Relaxed crystal structures

MoMn7As4 (P4mm), relaxed in r2SCAN:
{"group": "P4mm", "cell": {"a": 5.345, "c": 6.352}, "sites": [["Mo", "1a", 0, 0, 0.33], ["Mn", "1b", 0.5, 0.5, 0.3494], ["Mn", "2c", 0.5, 0, 0.6852], ["Mn", "4d", 0.2476, 0.2476, 0.017], ["As", "1a", 0, 0, 0.7398], ["As", "1b", 0.5, 0.5, 0.7519], ["As", "2c", 0.5, 0, 0.2884]]}

Mn3FeZnAl3 (P4mm), relaxed in r2SCAN:
{"group": "P4mm", "cell": {"a": 2.73, "c": 14.566}, "sites": [["Zn", "1a", 0, 0, 0], ["Mn", "1b", 0.5, 0.5, 0.1275], ["Al", "1a", 0, 0, 0.2529], ["Fe", "1b", 0.5, 0.5, 0.3754], ["Al", "1a", 0, 0, 0.4976], ["Mn", "1b", 0.5, 0.5, 0.622], ["Al", "1a", 0, 0, 0.7471], ["Mn", "1b", 0.5, 0.5, 0.8727]]}

Mn9Ag2Al5 (P4/mmm), relaxed in r2SCAN:
{"group": "P4/mmm", "cell": {"a": 3.972, "c": 14.88}, "sites": [["Ag", "1a", 0, 0, 0], ["Ag", "1c", 0.5, 0.5, 0], ["Mn", "4i", 0, 0.5, 0.1386], ["Al", "2g", 0, 0, 0.2641], ["Al", "2h", 0.5, 0.5, 0.2641], ["Mn", "4i", 0, 0.5, 0.3812], ["Al", "1b", 0, 0, 0.5], ["Mn", "1d", 0.5, 0.5, 0.5]]}

Mn9Ag2Al5 (P4mm), relaxed in r2SCAN:
{"group": "P4mm", "cell": {"a": 3.931, "c": 14.726}, "sites": [["Ag", "2c", 0.5, 0, 0], ["Mn", "1a", 0, 0, 0.1408], ["Al", "1b", 0.5, 0.5, 0.1369], ["Mn", "2c", 0.5, 0, 0.2605], ["Al", "1a", 0, 0, 0.3813], ["Al", "1b", 0.5, 0.5, 0.381], ["Mn", "2c", 0.5, 0, 0.5003], ["Mn", "1a", 0, 0, 0.6209], ["Al", "1b", 0.5, 0.5, 0.6197], ["Mn", "2c", 0.5, 0, 0.7404], ["Al", "1a", 0, 0, 0.8599], ["Mn", "1b", 0.5, 0.5, 0.8618]]}

Mn9Cu2Al5 (P4mm), relaxed in r2SCAN:
{"group": "P4mm", "cell": {"a": 3.905, "c": 14.038}, "sites": [["Cu", "2c", 0.5, 0, 0], ["Mn", "1a", 0, 0, 0.1214], ["Al", "1b", 0.5, 0.5, 0.116], ["Mn", "2c", 0.5, 0, 0.2482], ["Al", "1a", 0, 0, 0.3746], ["Al", "1b", 0.5, 0.5, 0.3744], ["Mn", "2c", 0.5, 0, 0.5007], ["Mn", "1a", 0, 0, 0.6294], ["Al", "1b", 0.5, 0.5, 0.6291], ["Mn", "2c", 0.5, 0, 0.7555], ["Al", "1a", 0, 0, 0.8848], ["Mn", "1b", 0.5, 0.5, 0.8797]]}

Mn9Au2Al5 (P4mm), relaxed in r2SCAN:
{"group": "P4mm", "cell": {"a": 4.004, "c": 14.308}, "sites": [["Au", "2c", 0.5, 0, 0], ["Mn", "1a", 0, 0, 0.1377], ["Al", "1b", 0.5, 0.5, 0.1316], ["Mn", "2c", 0.5, 0, 0.2585], ["Al", "1a", 0, 0, 0.38], ["Al", "1b", 0.5, 0.5, 0.38], ["Mn", "2c", 0.5, 0, 0.5002], ["Mn", "1a", 0, 0, 0.6223], ["Al", "1b", 0.5, 0.5, 0.6216], ["Mn", "2c", 0.5, 0, 0.7429], ["Al", "1a", 0, 0, 0.8639], ["Mn", "1b", 0.5, 0.5, 0.8654]]}

Mn9Cu2Al5 (P4mm), relaxed in r2SCAN:
{"group": "P4mm", "cell": {"a": 3.872, "c": 14.214}, "sites": [["Cu", "2c", 0.5, 0, 0], ["Mn", "1a", 0, 0, 0.1229], ["Al", "1b", 0.5, 0.5, 0.1186], ["Mn", "2c", 0.5, 0, 0.2489], ["Al", "1a", 0, 0, 0.3767], ["Mn", "1b", 0.5, 0.5, 0.3765], ["Mn", "2c", 0.5, 0, 0.5029], ["Mn", "1a", 0, 0, 0.6291], ["Al", "1b", 0.5, 0.5, 0.6288], ["Mn", "2c", 0.5, 0, 0.7565], ["Al", "1a", 0, 0, 0.8822], ["Al", "1b", 0.5, 0.5, 0.8802]]}

Mn9Cu2Al5 (P4/mmm), relaxed in r2SCAN:
{"group": "P4/mmm", "cell": {"a": 3.865, "c": 14.542}, "sites": [["Mn", "1a", 0, 0, 0], ["Al", "1c", 0.5, 0.5, 0], ["Mn", "4i", 0, 0.5, 0.1263], ["Al", "2g", 0, 0, 0.2505], ["Cu", "2h", 0.5, 0.5, 0.2498], ["Mn", "4i", 0, 0.5, 0.3747], ["Al", "1b", 0, 0, 0.5], ["Al", "1d", 0.5, 0.5, 0.5]]}

Mn9Cu2Al5 (R-3m), relaxed in r2SCAN:
{"group": "R-3m", "cell": {"a": 8.551, "c": 10.484}, "sites": [["Al", "3a", 0, 0, 0], ["Al", "3b", 0, 0, 0.5], ["Al", "9e", 0.5, 0, 0], ["Mn", "9d", 0.5, 0, 0.5], ["Cu", "6c", 0, 0, 0.247], ["Mn", "18h", 0.1664, 0.8336, 0.0832]]}
